Relaxed structures: amorphous SiO2/HfO2 with an oxide layer of 50% Ga and 50% Te

Each slab has the added oxide between SiO2 below and HfO2 above. Learned potentials melted, quenched and relaxed it. DFT then relaxed only its middle, for up to 12 steps.

A slab (Ga4Hf24O110Si24Te4), relaxed in r2SCAN:
166
Lattice="10.5 0 0 0 10.5 0 0 0 29" pbc="T T F"
O 7.79 6.24 5.102
O 10.41 6.859 5.092
O 4.939 6.402 5.154
O 6.233 4.165 5.327
O 9.533 4.225 5.432
O 2.525 7.428 5.477
O 0.733 9.463 5.463
O 2.498 0.951 5.642
O 10.414 1.648 5.749
O 7.831 2.153 5.724
Si 6.339 5.727 5.657
Si 9.263 5.832 5.685
Si 0.988 7.881 5.812
O 5.089 1.95 5.886
Si 1.001 0.464 6.09
Si 6.422 2.822 6.195
Si 9.294 2.764 6.158
Si 3.802 6.824 6.269
Si 3.625 1.691 6.554
O 2.949 3.075 7.04
O 4.55 7.909 7.234
O 3.467 5.588 7.302
O 6.349 5.993 7.264
O 9.305 6.053 7.309
O 0.857 7.606 7.415
O 0.977 0.293 7.696
O 1.061 4.887 7.652
O 7.126 8.416 7.739
O 3.947 0.714 7.787
O 9.174 3.035 7.782
O 6.599 3.22 7.782
Si 2.572 4.368 7.915
Si 0.24 6.236 8.045
Si 5.906 7.375 7.969
O 9.079 9.995 8.427
O 6.504 0.295 8.532
Si 7.905 3.385 8.759
Si 7.565 9.588 8.758
Si 10.461 0.183 8.931
Si 4.976 0.653 9.109
O 2.808 3.944 9.443
O 8.039 4.871 9.393
O 5.634 7.159 9.525
O 0.14 6.332 9.648
O 10.223 1.612 9.725
O 5.179 2.009 10.043
O 7.724 2.38 10.009
O 4.387 10.049 10.181
O 7.404 9.031 10.286
O 0.721 10.069 10.276
Si 6.433 7.804 10.767
Si 0.561 1.059 11.029
Si 6.416 2.598 10.964
Si 2.416 3.527 10.963
Si 7.828 5.176 10.975
O 1.859 1.998 11.175
Si 0.248 5.804 11.187
O 6.57 4.198 11.371
O 1.252 4.563 11.393
O 7.37 6.668 11.376
O 9.31 5.167 11.653
Si 4.31 9.486 11.739
O 5.344 8.231 11.837
O 3.705 3.645 11.898
O 0.765 7.09 12.039
O 2.836 8.943 12.175
O 10.249 0.856 12.433
O 6.643 1.888 12.363
O 4.978 0.04 12.76
O 3.182 6.432 12.78
Si 2.119 7.601 12.86
Ga 4.165 4.975 12.967
Te 9.51 9.681 13.161
O 7.701 10.235 13.235
Si 6.341 0.682 13.394
O 5.414 4.972 14.154
O 1.577 7.947 14.347
Te 7.111 6.809 14.577
O 6.174 1.176 14.907
O 6.104 8.342 14.862
O 10.159 9.889 14.86
O 8.872 7.582 14.986
O 3.723 3.012 15.322
O 3.78 10.347 15.291
Ga 4.53 1.473 15.666
Te 0.909 3.769 15.848
Ga 4.648 4.557 15.814
Hf 0.229 7.991 15.845
O 10.282 5.271 16.088
O 3.198 5.655 16.056
O 6.634 5.899 16.126
Te 4.24 8.724 16.099
O 10.407 2.303 16.355
O 0.371 9.316 17.309
O 5.526 9.31 17.429
O 1.178 7.021 17.48
O 4.727 1.377 17.583
O 5.105 4.315 17.631
O 3.022 9.228 17.589
O 8.19 1.792 17.729
O 1.522 4.141 17.687
O 8.444 7.058 17.825
O 8.324 9.839 17.816
Hf 9.994 0.715 17.869
O 8.324 4.563 17.984
Hf 2.97 5.878 18.033
O 4.777 6.846 17.966
Hf 6.67 0.511 18.106
O 1.496 1.241 18.138
Hf 9.981 5.786 18.168
Hf 6.675 5.902 18.181
Ga 3.171 0.568 18.395
Hf 1.297 8.559 19.139
Hf 8.274 3.128 19.321
Hf 4.86 3.223 19.337
Hf 4.766 8.383 19.335
Hf 8.428 8.5 19.312
O 10.044 2.094 19.429
Hf 1.409 2.949 19.417
O 6.495 2.04 19.507
O 2.909 7.337 19.512
O 6.63 7.402 19.567
O 10.202 7.359 19.554
O 3.252 2.06 19.655
O 3.133 4.592 19.672
O 10.147 9.936 19.718
O 6.534 4.603 19.804
O 10.266 4.585 19.753
O 3.217 9.877 19.835
O 6.538 9.901 19.763
O 1.376 3.473 21.43
O 4.874 3.472 21.43
O 8.374 3.473 21.431
O 1.372 8.723 21.431
O 4.875 8.723 21.433
O 8.374 8.723 21.433
O 1.376 0.748 21.626
O 4.877 0.747 21.626
O 8.374 0.747 21.631
O 1.378 5.998 21.623
O 4.874 5.997 21.627
O 8.375 5.996 21.63
Hf 3.126 4.883 21.915
Hf 6.624 4.884 21.915
Hf 10.126 4.884 21.914
Hf 3.125 10.135 21.915
Hf 6.625 10.134 21.92
Hf 10.125 10.133 21.918
Hf 1.376 2.22 23.013
Hf 4.876 2.219 23.014
Hf 8.375 2.219 23.015
Hf 1.377 7.468 23.013
Hf 4.875 7.468 23.016
Hf 8.376 7.468 23.016
O 3.126 1.072 23.44
O 6.624 1.071 23.445
O 10.126 1.071 23.44
O 3.125 3.512 23.386
O 6.621 3.511 23.386
O 10.126 3.51 23.384
O 3.126 6.321 23.442
O 6.624 6.322 23.44
O 10.128 6.319 23.439
O 3.121 8.762 23.385
O 6.625 8.761 23.391
O 10.125 8.758 23.388

A slab (Ga4Hf24O110Si24Te4), relaxed in r2SCAN:
166
Lattice="10.5 0 0 0 10.5 0 0 0 29" pbc="T T F"
O 7.074 5.351 5.132
O 8.519 3.264 5.202
O 4.987 6.878 5.292
O 9.658 9.838 5.323
O 0.181 1.954 5.471
O 0.359 4.674 5.483
O 10.15 7.222 5.494
O 5.812 2.971 5.57
O 3.707 4.437 5.606
O 2.232 6.563 5.561
O 7.643 7.976 5.572
Si 7.146 3.866 5.8
Si 6.57 6.749 5.782
Si 9.993 3.36 5.894
Si 3.713 6.039 5.954
Si 9.18 8.419 5.999
Si 0.029 0.477 6.122
Si 0.732 6.16 6.063
O 3.584 1.677 6.215
Si 4.358 3.107 6.303
O 1.559 10.446 6.331
Si 2.772 0.63 7.173
O 7.267 3.893 7.425
O 6.54 6.491 7.37
O 9.819 3.483 7.505
O 9.779 0.637 7.567
O 3.912 6.239 7.558
O 9.44 8.628 7.618
O 0.684 6.24 7.693
O 3.672 9.899 7.775
O 4.418 3.445 7.874
O 2.139 1.494 8.401
Si 8.556 4.02 8.38
Si 5.299 6.483 8.382
Si 9.726 9.904 8.643
O 8.817 5.601 8.703
O 5.069 8.032 8.99
Si 10.3 6.175 9.067
Si 3.732 8.992 9.115
Si 4.476 3.965 9.397
O 8.327 10.025 9.387
O 5.397 5.321 9.486
O 0.606 10.059 9.483
O 2.61 7.905 9.6
O 8.394 3.135 9.743
Si 1.858 0.594 9.785
O 2.961 4.255 9.821
O 0.535 5.105 10.036
O 10.084 7.47 10.04
O 3.238 10.258 10.135
O 5.095 2.952 10.5
Si 1.903 4.871 10.848
Si 7.897 9.97 10.923
O 1.454 1.471 11.059
O 6.505 9.17 11.063
Si 8.306 2.525 11.249
Si 2.584 7.751 11.238
O 7.752 1.008 11.361
O 2.494 6.18 11.567
Si 10.184 8.014 11.594
O 9.131 9.273 11.696
O 4.028 8.303 11.76
O 1.245 8.449 11.814
O 9.742 2.583 11.991
Si 5.531 3.075 12.069
O 7.163 3.307 12.107
O 1.572 3.859 12.053
Si 0.837 2.431 12.208
Si 5.6 8.396 12.176
O 6.2 6.884 12.296
O 4.984 4.427 12.823
O 9.647 7.043 12.771
O 5.014 1.763 12.856
Ga 4.416 0.171 13.449
O 5.717 9.345 13.485
O 1.242 2 13.729
Te 6.255 5.668 13.775
O 2.934 9.942 14.013
Ga 8.964 8.061 14.143
O 10.079 9.459 14.176
O 7.428 7.364 14.734
Te 2.587 3.057 14.781
O 4.992 6.557 14.812
O 3.47 1.542 15.477
Ga 5.91 7.948 15.726
Te 10.058 0.012 15.773
Te 6.273 2.455 15.842
Ga 3.017 10.186 15.846
O 5.028 3.844 15.954
O 1.377 3.52 16.072
O 7.88 3.35 16.158
O 4.698 9.266 16.179
O 8.526 9.442 16.168
O 1.213 9.607 16.261
O 6.444 7.744 17.554
O 5.978 2.181 17.672
O 10.067 2.649 17.949
O 10.023 5.171 17.926
O 3.068 10.435 17.879
O 9.988 10.468 17.95
O 3.013 2.647 18.009
O 3.033 5.144 17.979
O 2.962 7.93 18.026
O 10.053 7.949 18.029
Hf 8.439 3.916 18.134
O 6.528 4.872 18.087
Hf 1.291 3.795 18.208
O 6.523 10.207 18.159
Hf 4.647 3.864 18.27
Hf 4.738 9.07 18.285
Hf 8.258 9.075 18.254
Hf 1.266 9.023 18.375
Hf 6.447 1.169 19.527
Hf 3.018 1.271 19.492
Hf 9.984 1.304 19.496
O 8.109 2.362 19.452
Hf 6.504 6.361 19.454
Hf 3.001 6.476 19.492
Hf 10.017 6.478 19.486
O 8.142 7.567 19.605
O 1.255 2.364 19.743
O 4.856 7.571 19.655
O 4.794 2.404 19.778
O 1.258 7.584 19.835
O 1.251 5.072 19.901
O 4.727 5.086 19.948
O 8.328 5.067 19.926
O 1.267 10.347 19.916
O 4.681 10.339 19.944
O 8.341 10.335 19.944
O 3.006 0.977 21.612
O 6.511 0.974 21.611
O 10.008 0.977 21.615
O 3.005 6.228 21.613
O 6.51 6.224 21.609
O 10.011 6.225 21.609
O 3.009 3.698 21.808
O 6.509 3.697 21.802
O 10.009 3.697 21.81
O 3.008 8.949 21.81
O 6.51 8.946 21.805
O 10.008 8.948 21.805
Hf 1.259 4.813 22.097
Hf 4.759 4.812 22.093
Hf 8.259 4.811 22.091
Hf 1.257 10.064 22.097
Hf 4.759 10.062 22.094
Hf 8.259 10.063 22.096
Hf 3.009 2.225 23.197
Hf 6.508 2.226 23.195
Hf 10.008 2.226 23.201
Hf 3.007 7.476 23.198
Hf 6.509 7.474 23.195
Hf 10.008 7.475 23.195
O 1.258 0.931 23.572
O 4.758 0.929 23.566
O 8.259 0.931 23.571
O 1.259 3.374 23.625
O 4.76 3.371 23.62
O 8.255 3.374 23.622
O 1.256 6.181 23.572
O 4.761 6.178 23.567
O 8.26 6.18 23.564
O 1.256 8.623 23.623
O 4.759 8.62 23.621
O 8.257 8.622 23.622

A slab (Ga4Hf24O110Si24Te4), relaxed in r2SCAN:
166
Lattice="10.5 0 0 0 10.5 0 0 0 29" pbc="T T F"
O 1.726 0.815 5.125
O 8.563 4.352 5.179
O 9.904 9.843 5.247
O 4.494 1.259 5.324
O 8.873 7.211 5.258
O 7.326 1.817 5.449
O 9.898 2.016 5.484
O 2.766 3.223 5.507
O 5.592 3.574 5.731
Si 0.227 0.651 5.787
Si 2.967 1.622 5.818
Si 8.208 5.837 5.835
O 6.58 5.995 5.788
Si 8.563 2.838 5.865
Si 5.797 2.002 5.992
O 1.761 5.754 6.011
Si 9.53 8.482 6.074
Si 2.728 4.519 6.46
Si 5.654 4.928 6.596
O 0.451 7.987 6.628
O 4.114 5.325 6.722
Si 1.43 6.865 7.162
O 8.553 8.902 7.287
O 0.432 0.506 7.403
O 2.876 1.287 7.412
O 8.64 5.703 7.406
O 8.455 3.114 7.478
O 5.712 1.647 7.563
O 2.737 7.598 7.793
O 2.188 3.916 7.875
O 6.353 4.644 8.042
Si 7.969 4.474 8.253
Si 1.719 0.686 8.387
O 0.811 6.047 8.414
O 6.681 10.021 8.705
Si 8.082 9.222 8.785
Si 5.805 0.881 8.975
Si 1.795 4.893 9.092
O 1.152 1.84 9.301
Si 3.088 7.242 9.334
O 1.943 9.912 9.321
O 3.187 5.641 9.536
O 4.504 0.148 9.624
O 7.589 7.866 9.563
O 4.457 7.977 9.749
O 8.426 4.674 9.797
O 9.143 9.94 9.794
O 6.089 2.018 10.112
O 1.249 4.093 10.341
O 1.931 7.655 10.404
Si 0.725 2.571 10.617
Si 4.589 9.367 10.608
Si 1.836 9.222 10.793
O 9.643 2.714 10.863
Si 7.185 7.997 11.131
Si 8.971 4.172 11.262
O 5.514 4.2 11.435
O 5.988 9.118 11.396
Si 9.404 9.752 11.422
Si 5.425 2.552 11.537
O 0.501 9.498 11.617
O 3.263 9.516 11.563
O 3.822 2.37 11.716
O 6.689 6.562 11.685
O 1.369 1.753 11.843
O 8.53 8.452 11.898
O 10.112 4.995 12.125
Te 4.969 5.856 12.094
O 8.932 0.462 12.321
O 7.86 3.82 12.336
O 6.185 1.818 12.73
Si 2.559 2.41 12.744
O 1.949 3.91 13.041
Hf 8.119 2.019 13.207
Si 0.396 4.358 13.441
O 10.046 3.023 13.919
O 5.19 5.902 13.906
O 2.896 1.618 14.079
O 0.556 5.401 14.654
O 7.994 1.717 15.128
Ga 2.05 1.61 15.669
Ga 9.627 2.208 15.73
O 0.38 0.903 15.77
Te 6.016 5.523 16.013
Te 3.924 8.718 15.997
O 7.48 6.638 16.152
O 2.402 7.636 16.241
Ga 0.617 4.737 16.326
O 2.053 3.373 16.4
Te 0.313 8.838 16.386
O 2.896 10.434 16.364
O 4.85 6.906 16.568
O 9.521 3.821 16.65
O 10.138 7.121 16.754
O 9.149 9.348 17.226
O 6.402 4.826 17.844
Hf 8.375 7.337 17.919
O 4.016 8.817 17.93
O 1.237 5.34 18.007
O 9.279 1.748 18.075
O 3.997 1.8 18.139
O 6.915 8.863 18.14
O 1.229 9 18.121
O 6.807 1.789 18.164
O 3.787 5.184 18.198
O 1.521 1.662 18.262
Hf 2.772 3.426 18.443
Hf 8.183 3.523 18.376
Hf 2.793 6.884 18.372
Hf 2.856 0.12 18.512
Hf 8.045 0.155 18.454
O 8.824 5.472 18.545
O 9.699 7.497 19.535
Hf 5.447 1.801 19.646
Hf 5.413 5.242 19.642
Hf 0.143 1.771 19.664
Hf 0.02 5.484 19.683
O 4.308 7.076 19.726
Hf 5.587 8.693 19.656
O 9.61 3.545 19.823
O 4.383 10.449 19.83
O 9.556 10.46 19.804
O 4.334 3.51 19.928
Ga 0.232 8.993 19.872
O 1.658 6.911 20.041
O 6.822 6.976 20.006
O 6.87 0.037 20.124
O 1.589 3.553 20.074
O 6.881 3.588 20.081
O 1.607 10.453 20.152
O 0.468 1.775 21.75
O 5.718 1.775 21.757
O 0.466 5.276 21.752
O 5.716 5.278 21.757
O 0.466 8.775 21.752
O 5.715 8.776 21.758
O 2.997 1.776 21.95
O 8.245 1.777 21.954
O 2.995 5.276 21.951
O 8.243 5.279 21.955
O 2.994 8.776 21.951
O 8.243 8.777 21.954
Hf 1.883 0.026 22.235
Hf 7.132 0.027 22.242
Hf 1.884 3.524 22.235
Hf 7.134 3.527 22.241
Hf 1.882 7.026 22.235
Hf 7.13 7.027 22.244
Hf 4.469 1.775 23.341
Hf 9.721 1.776 23.338
Hf 4.467 5.275 23.341
Hf 9.719 5.276 23.338
Hf 4.466 8.775 23.342
Hf 9.719 8.776 23.338
O 0.514 0.027 23.706
O 5.763 0.025 23.714
O 0.515 3.524 23.706
O 5.763 3.525 23.711
O 0.514 7.027 23.709
O 5.762 7.026 23.716
O 3.322 0.027 23.764
O 8.574 0.027 23.767
O 3.323 3.526 23.765
O 8.575 3.529 23.766
O 3.321 7.026 23.763
O 8.574 7.028 23.767

A slab (Ga4Hf24O110Si24Te4), relaxed in r2SCAN:
166
Lattice="10.5 0 0 0 10.5 0 0 0 29" pbc="T T F"
O 9.453 1.031 5.124
O 2.692 1.472 5.136
O 0.976 9.902 5.116
O 9.105 8.671 5.323
O 3.424 9.337 5.309
O 3.265 4.152 5.359
O 4.354 6.725 5.382
O 8.498 3.562 5.505
Si 9.963 10.041 5.635
Si 2.359 10.477 5.731
O 0.69 3.065 5.754
O 5.934 4.643 5.794
O 8.193 6.123 5.849
Si 9.647 2.476 5.919
Si 2.338 2.895 5.886
Si 4.397 5.188 5.997
Si 4.208 8.184 6.129
Si 7.524 4.675 6.234
O 5.645 8.907 6.407
Si 8.807 7.499 6.456
O 10.143 7.243 7.319
O 9.979 10.101 7.257
O 2.252 0.192 7.363
O 2.799 2.696 7.443
O 9.347 2.107 7.482
O 3.351 7.867 7.482
O 7.481 0.161 7.609
O 3.961 5.355 7.565
O 7.769 8.031 7.563
Si 6.704 9.219 7.592
O 7.533 4.379 7.82
Si 9.003 0.622 8.039
Si 2.952 1.328 8.308
Si 3.072 6.487 8.318
O 1.5 6.109 8.451
O 4.458 0.77 8.571
Si 0.424 7.343 8.734
O 5.879 9.146 9.006
O 1.247 8.724 9.102
Si 7.168 4.27 9.382
O 9.318 0.274 9.581
O 2.028 1.036 9.596
Si 4.903 10.198 9.746
O 5.678 3.686 9.784
O 3.597 6.811 9.773
O 7.081 5.815 9.896
O 9.874 7.137 9.963
Si 1.947 9.915 9.996
O 8.279 3.318 10.128
O 3.505 9.55 10.307
O 5.729 0.346 10.982
Si 9.892 10.468 11.082
Si 5.078 3.963 11.29
Si 3.77 6.553 11.336
O 0.975 10.084 11.277
O 3.784 4.913 11.445
Si 6.632 6.241 11.409
Si 9.367 7.472 11.481
Si 8.668 2.717 11.612
O 5.283 7.102 11.631
O 9.254 9.093 11.669
O 9.61 1.394 11.774
O 7.876 7.053 11.949
O 4.72 2.558 11.966
O 6.284 4.778 12.094
Si 5.84 1.391 12.216
O 7.267 2.179 12.242
O 2.61 7.183 12.228
O 9.52 3.896 12.317
O 10.278 6.502 12.426
Si 9.98 5.132 13.265
O 5.556 0.816 13.676
Ga 2.242 8.177 13.664
O 0.816 4.822 14.153
O 8.704 5.344 14.222
O 3.756 8.842 14.277
O 0.732 8.337 14.553
Te 5.808 3.417 14.986
O 2.83 1.098 15.128
Hf 4.412 10.445 15.124
O 7.477 2.532 15.257
O 6.453 5.148 15.533
O 8.643 9.797 15.549
Te 1.529 4.841 15.974
Te 8.32 5.299 16.107
Hf 9.993 8.474 16.083
O 8.329 7.134 16.153
O 6.246 0.072 16.368
Te 7.966 0.898 16.442
O 0.522 3.37 16.519
O 0.442 6.311 16.541
O 5.145 2.902 16.603
Ga 2.182 0.545 16.733
O 0.583 10.112 16.981
O 3.797 10.099 17.047
O 7.137 4.97 18.247
O 9.733 8.202 18.184
O 7.255 1.357 18.324
O 1.883 1.566 18.273
O 1.83 4.863 18.298
O 4.585 4.869 18.427
O 4.476 8.091 18.359
O 6.923 8.319 18.415
Hf 5.469 9.938 18.435
O 1.7 8.192 18.518
O 4.719 1.357 18.645
O 9.827 4.808 18.553
Hf 0.524 3.139 18.659
Hf 5.643 3.104 18.711
Hf 0.418 6.549 18.789
Hf 5.693 6.557 18.822
Ga 0.503 9.701 18.834
O 9.366 2.654 19.674
O 9.41 10.192 19.696
Hf 8.293 8.414 19.834
Hf 3.141 1.294 19.93
Hf 3.137 4.836 19.927
Hf 8.325 4.775 19.902
Hf 3.115 8.251 19.913
Ga 8.231 1.166 20.029
O 4.171 9.98 20.06
O 4.18 3.11 20.191
O 9.42 6.655 20.156
O 1.646 3.146 20.337
O 6.906 3.211 20.32
O 4.256 6.541 20.293
O 1.66 10.135 20.287
O 6.933 10.115 20.32
O 1.696 6.469 20.384
O 6.95 6.514 20.373
O 2.829 1.332 22.011
O 8.079 1.332 22.013
O 2.829 4.826 22.009
O 8.078 4.828 22.014
O 2.827 8.331 22.007
O 8.076 8.329 22.012
O 0.301 1.335 22.208
O 5.551 1.327 22.201
O 0.299 4.83 22.205
O 5.55 4.824 22.206
O 0.299 8.331 22.207
O 5.549 8.326 22.203
Hf 1.418 3.083 22.495
Hf 6.668 3.076 22.494
Hf 1.413 6.58 22.491
Hf 6.664 6.576 22.495
Hf 1.415 10.082 22.493
Hf 6.666 10.077 22.494
Hf 4.083 1.326 23.595
Hf 9.331 1.331 23.598
Hf 4.08 4.824 23.595
Hf 9.331 4.829 23.598
Hf 4.077 8.325 23.592
Hf 9.328 8.329 23.597
O 2.788 3.08 23.971
O 5.23 3.073 24.02
O 8.037 3.08 23.971
O 10.479 3.082 24.024
O 2.783 6.581 23.962
O 5.224 6.574 24.019
O 8.033 6.583 23.969
O 10.475 6.579 24.02
O 2.785 10.077 23.966
O 5.227 10.076 24.016
O 8.034 10.08 23.969
O 10.476 10.081 24.019

A slab (Ga4Hf24O110Si24Te4), relaxed in r2SCAN:
166
Lattice="10.5 0 0 0 10.5 0 0 0 30" pbc="T T F"
O 8.393 4.509 5.465
O 8.244 7.063 5.455
O 7.973 9.884 5.54
O 0.347 5.81 5.676
O 7.394 2.097 5.807
O 5.726 4.216 5.94
O 3.001 4.612 5.969
Si 9.213 5.822 5.991
O 9.852 1.128 6.143
Si 7.237 3.66 6.244
Si 8.248 0.815 6.316
Si 8.273 8.459 6.296
O 0.649 3.451 6.387
Si 1.443 4.853 6.479
O 4.195 2.248 6.576
Si 4.308 3.884 6.663
O 9.821 8.393 6.733
Si 0.405 1.994 7.023
O 1.873 1.411 7.274
O 1.326 9.439 7.543
O 9.158 5.789 7.618
Si 3.43 1.327 7.664
O 7.431 8.527 7.712
O 3.8 10.243 7.768
O 7.784 0.582 7.87
O 7.485 3.846 7.856
O 1.698 5.361 8.01
Si 0.031 8.687 8.136
O 4.382 4.26 8.267
O 3.086 7.684 8.331
O 10.147 2.132 8.419
Si 2.68 9.255 8.391
Si 8.338 4.94 8.714
Si 7.905 9.722 8.75
Si 1.965 6.646 8.949
O 0.535 7.417 9.006
O 3.798 1.893 9.136
O 9.495 9.501 9.08
O 7.428 6 9.479
Si 4.303 3.353 9.665
O 9.228 4.144 9.801
O 2.139 9.883 9.78
Si 9.941 2.688 9.899
O 7.087 9.709 10.139
O 5.679 3.475 10.516
O 2.374 6.492 10.517
O 0.841 2.879 10.621
O 9.119 1.606 10.755
O 5.573 7.157 10.774
O 3.223 3.594 10.853
Si 7.046 6.458 10.956
O 4.113 9.53 11.291
Si 2.549 9.995 11.32
O 8.066 7.648 11.489
Si 2.095 2.678 11.585
Si 7.473 9.17 11.637
O 2.361 1.046 11.8
Si 4.867 8.192 11.798
Si 6.274 3.713 12.04
O 7.027 5.183 11.951
Si 2.271 7.15 12.019
O 1.752 8.733 12.044
Si 8.536 1.451 12.26
O 7.279 2.466 12.296
O 8.249 10.341 12.403
O 3.797 7.31 12.637
O 6.14 8.869 12.561
O 1.42 6.128 12.898
O 1.816 3.376 13.011
O 5.316 3.756 13.331
O 9.524 1.831 13.464
Si 1.368 4.758 13.799
O 10.346 4.581 14.278
O 3.006 0.232 14.659
O 5.989 1.276 14.725
Ga 9.39 3.137 14.7
Te 5.094 10.164 14.845
Ga 5.822 3.105 14.976
O 2.405 4.929 15.006
Te 6.987 7.251 15.187
O 7.651 3.631 15.27
O 6.866 9.123 15.31
Te 1.452 0.964 15.365
O 5.606 6.801 16.324
O 2.212 2.349 16.351
O 0.69 6.901 16.432
O 8.376 7.063 16.387
O 4.847 3.594 16.468
O 9.858 2.57 16.562
O 4.787 10.157 16.648
O 1.071 10.163 16.716
Hf 2.896 4.217 16.761
Te 2.283 7.867 16.758
Ga 8.204 3.344 17.038
O 3.189 6.291 17.226
O 7.011 2.315 17.836
Hf 9.698 6.764 17.788
O 9 4.792 17.896
Ga 0.252 2.883 18.333
O 1.429 4.297 18.346
Hf 5.074 6.505 18.362
O 3.866 8.409 18.351
O 9.378 8.679 18.45
O 1.451 8.13 18.51
O 4.297 1.363 18.63
O 3.921 4.583 18.603
Hf 5.262 9.964 18.573
Hf 5.415 3.151 18.72
Hf 0.474 10 18.737
O 1.283 1.39 18.765
O 6.456 5.077 18.807
O 6.323 8.042 18.874
O 7.152 10.438 18.98
O 9.301 2.825 19.547
O 8.962 6.495 19.756
Hf 8.174 4.597 19.851
Hf 7.929 8.495 20.017
O 9.652 0.155 20.143
Hf 2.921 1.361 20.162
Hf 2.964 8.233 20.211
Hf 7.835 1.254 20.283
O 6.814 3.019 20.314
Hf 2.646 4.671 20.263
O 4.289 6.613 20.258
O 1.709 9.952 20.381
O 4.328 10.026 20.422
O 4.229 3.042 20.458
O 1.7 2.987 20.822
O 1.67 6.685 20.789
O 7.462 9.913 21.389
O 7.016 7.306 21.528
O 9.433 8.336 21.668
O 8.841 4.361 21.856
O 3.652 4.793 22.037
O 6.283 1.411 22.146
Hf 10.077 10.323 22.111
O 3.669 1.413 22.197
O 8.99 1.515 22.174
O 6.18 4.858 22.155
O 3.719 8.262 22.161
O 0.898 4.885 22.38
Hf 0.228 6.882 22.362
Hf 5.16 3.139 22.532
Hf 10.327 3.083 22.639
Hf 5.266 6.673 22.562
O 0.97 1.226 22.704
O 0.991 8.83 22.91
Hf 5.066 10.352 22.875
Hf 7.841 8.094 23.234
O 5.865 8.621 23.364
Hf 7.752 4.786 23.558
O 9.144 6.519 23.57
Hf 7.62 1.473 23.71
Hf 2.446 4.888 23.682
O 8.58 9.994 23.673
Hf 2.545 1.609 23.843
Hf 2.686 8.235 23.819
O 6.513 3.225 24.041
O 3.792 3.209 24.073
O 3.871 6.501 24.081
O 6.714 6.46 24.06
O 1.416 6.644 24.123
O 8.989 3.142 24.192
O 1.315 3.218 24.244
O 3.247 10.19 24.267
O 6.003 0.529 24.45
